Relaxed crystal structures

Sb2Si3O9 (P63/m), relaxed in HSE06+D3:
{"group": "P6_3/m", "cell": {"a": 6.859, "c": 9.125}, "sites": [["Sb", "4f", "1/3", "2/3", 0.0182], ["Si", "6h", 0.2798, 0.0751, 0.25], ["O", "6h", 0.0656, 0.8189, 0.25], ["O", "12i", 0.0999, 0.6784, 0.6039]]}

Bi2Ge3O9 (P63/m), relaxed in HSE06+D3:
{"group": "P6_3/m", "cell": {"a": 6.955, "c": 9.799}, "sites": [["Bi", "4f", "1/3", "2/3", 0.0285], ["Ge", "6h", 0.2922, 0.0754, 0.25], ["O", "6h", 0.067, 0.7999, 0.25], ["O", "12i", 0.08, 0.6514, 0.6019]]}

Bi2Ge3O9 (P63/m), relaxed in r2SCAN+rVV10:
{"group": "P6_3/m", "cell": {"a": 6.953, "c": 9.804}, "sites": [["Bi", "4f", "1/3", "2/3", 0.0319], ["Ge", "6h", 0.2936, 0.0769, 0.25], ["O", "6h", 0.0682, 0.799, 0.25], ["O", "12i", 0.0786, 0.6498, 0.6014]]}

Si3As2O9 (P63/m), relaxed in HSE06+D3:
{"group": "P6_3/m", "cell": {"a": 6.789, "c": 9.174}, "sites": [["As", "4f", "1/3", "2/3", -0.0065], ["Si", "6h", 0.2834, 0.0839, 0.25], ["O", "6h", 0.0742, 0.8232, 0.25], ["O", "12i", 0.1169, 0.6864, 0.6047]]}

Ge3Sb2O9 (P63/m), relaxed in HSE06+D3:
{"group": "P6_3/m", "cell": {"a": 7.062, "c": 9.541}, "sites": [["Ge", "6h", 0.081, 0.2891, 0.25], ["Sb", "4f", "1/3", "2/3", 0.5163], ["O", "6h", 0.2633, 0.1906, 0.25], ["O", "12i", 0.0993, 0.4327, 0.0991]]}

Bi2Si3O9 (P63/m), relaxed in HSE06+D3:
{"group": "P6_3/m", "cell": {"a": 6.792, "c": 9.389}, "sites": [["Bi", "4f", "1/3", "2/3", 0.0283], ["Si", "6h", 0.2803, 0.0664, 0.25], ["O", "6h", 0.0575, 0.8094, 0.25], ["O", "12i", 0.0795, 0.6631, 0.6072]]}

Ge3As2O9 (P63/m), relaxed in HSE06+D3:
{"group": "P6_3/m", "cell": {"a": 7.011, "c": 9.615}, "sites": [["As", "4f", "1/3", "2/3", -0.0085], ["Ge", "6h", 0.2918, 0.0883, 0.25], ["O", "6h", 0.0803, 0.8137, 0.25], ["O", "12i", 0.1157, 0.6743, 0.6002]]}
